Relaxed structures: In0.0625Al0.9375P/GaAs0.6875P0.3125 on Al0.5625Ga0.4375P(001)

Each layer is strained to the substrate's lattice, and an alloy is one quasirandom cell.

Bulk GaAs0.6875P0.3125, strained in its (001) plane (11 As, 16 Ga and 5 P atoms), relaxed in r2SCAN+rVV10:
32
Lattice="7.7089 0 0 0 7.7089 0 0 0 11.3906" pbc="T T T"
Ga 3.857 3.856 0.634
Ga 7.707 3.898 0.674
Ga 3.904 7.707 0.664
Ga 7.66 7.665 0.702
As 1.937 3.861 2.099
As 5.772 3.861 2.102
As 1.936 7.702 2.099
P 5.774 7.701 2.098
Ga 1.927 1.933 3.548
Ga 5.781 1.882 3.498
Ga 5.774 5.825 3.509
Ga 1.934 5.777 3.558
As 3.87 1.93 4.983
As 7.692 1.93 4.983
As 3.87 5.779 4.984
As 7.692 5.779 4.983
Ga 7.707 0.001 6.428
Ga 3.904 3.862 6.449
Ga 3.856 7.703 6.419
Ga 7.657 3.855 6.459
As 1.933 3.864 7.866
P 5.774 3.863 7.869
As 1.933 7.7 7.867
As 5.775 7.701 7.868
Ga 1.972 1.922 9.303
Ga 5.74 1.97 9.255
Ga 5.78 5.739 9.293
Ga 1.928 5.787 9.342
P 3.872 1.926 10.679
As 7.695 1.925 10.679
P 3.87 5.783 10.678
P 7.693 5.783 10.678

A superlattice of the two layers (22 Al, 18 As, 24 Ga, 2 In and 30 P atoms), relaxed in r2SCAN:
96
Lattice="7.7089 0 0 0 7.7089 0 0 0 33.6627" pbc="T T T"
In 0.003 0 0.722
Al 3.857 0.006 0.749
Al 3.865 3.849 0.723
Al 7.699 3.854 0.71
P 1.924 3.853 2.084
P 5.786 3.853 2.104
P 2.02 0.002 2.196
P 5.693 0.002 2.197
Al 1.939 1.949 3.501
Al 5.772 1.945 3.508
Al 1.94 5.76 3.497
Al 5.771 5.765 3.504
P 0.003 1.931 4.858
P 3.854 1.941 4.875
P 0.003 5.779 4.854
P 3.854 5.769 4.874
Al 0.002 0 6.228
Al 3.854 0 6.228
Al 0.001 3.856 6.228
Al 3.855 3.855 6.23
P 1.929 0 7.601
P 5.782 0 7.601
P 1.939 3.855 7.582
P 5.772 3.855 7.581
Al 1.945 1.941 8.953
Al 5.766 1.941 8.955
Al 1.945 5.769 8.954
Al 5.766 5.769 8.955
P 0.002 2.025 10.268
P 0.002 5.685 10.268
P 3.854 1.928 10.352
P 3.854 5.782 10.353
In 0.001 0 11.731
Al 3.855 0.001 11.726
Al 0.004 3.855 11.729
Al 3.851 3.855 11.729
P 1.928 3.855 13.114
P 5.781 3.855 13.098
P 2.029 0.001 13.19
P 5.68 0.001 13.188
Al 1.945 1.938 14.508
Al 5.764 1.947 14.496
Al 1.946 5.773 14.509
Al 5.763 5.764 14.497
P 7.703 1.919 15.837
P 7.703 5.792 15.839
P 3.861 1.937 15.879
P 3.86 5.773 15.881
Ga 3.89 0.002 17.239
Ga 7.671 0.002 17.224
Ga 3.856 3.854 17.227
Ga 7.706 3.854 17.18
P 5.786 0.003 18.632
As 1.913 3.853 18.646
As 5.794 3.853 18.647
As 1.921 0.003 18.658
Ga 5.785 1.881 20.045
Ga 5.79 5.829 20.035
Ga 1.921 1.937 20.104
Ga 1.916 5.773 20.095
As 3.872 1.932 21.523
As 7.688 1.93 21.531
As 3.872 5.777 21.5
As 7.689 5.779 21.528
Ga 3.855 7.696 22.945
Ga 7.707 -0.001 22.964
Ga 3.905 3.868 22.981
Ga 7.654 3.855 22.998
As 1.932 3.863 24.397
P 5.772 3.864 24.402
As 1.933 7.696 24.394
As 5.775 7.697 24.394
Ga 1.968 1.917 25.828
Ga 5.743 1.965 25.778
Ga 5.782 5.742 25.821
Ga 1.924 5.787 25.869
P 3.872 1.917 27.19
As 7.694 1.923 27.21
P 3.869 5.789 27.191
P 7.692 5.782 27.211
Ga 3.857 3.854 28.512
Ga 7.707 3.897 28.597
Ga 3.904 7.706 28.572
Ga 7.655 7.663 28.626
As 1.962 3.862 29.992
As 5.747 3.862 29.994
As 1.942 7.7 30.005
P 5.763 7.699 30.019
Ga 1.953 1.935 31.439
Ga 5.756 1.895 31.399
Ga 5.743 5.812 31.418
Ga 1.966 5.773 31.455
As 7.698 2.015 32.818
As 7.699 5.693 32.819
As 3.866 1.915 32.922
As 3.866 5.793 32.945
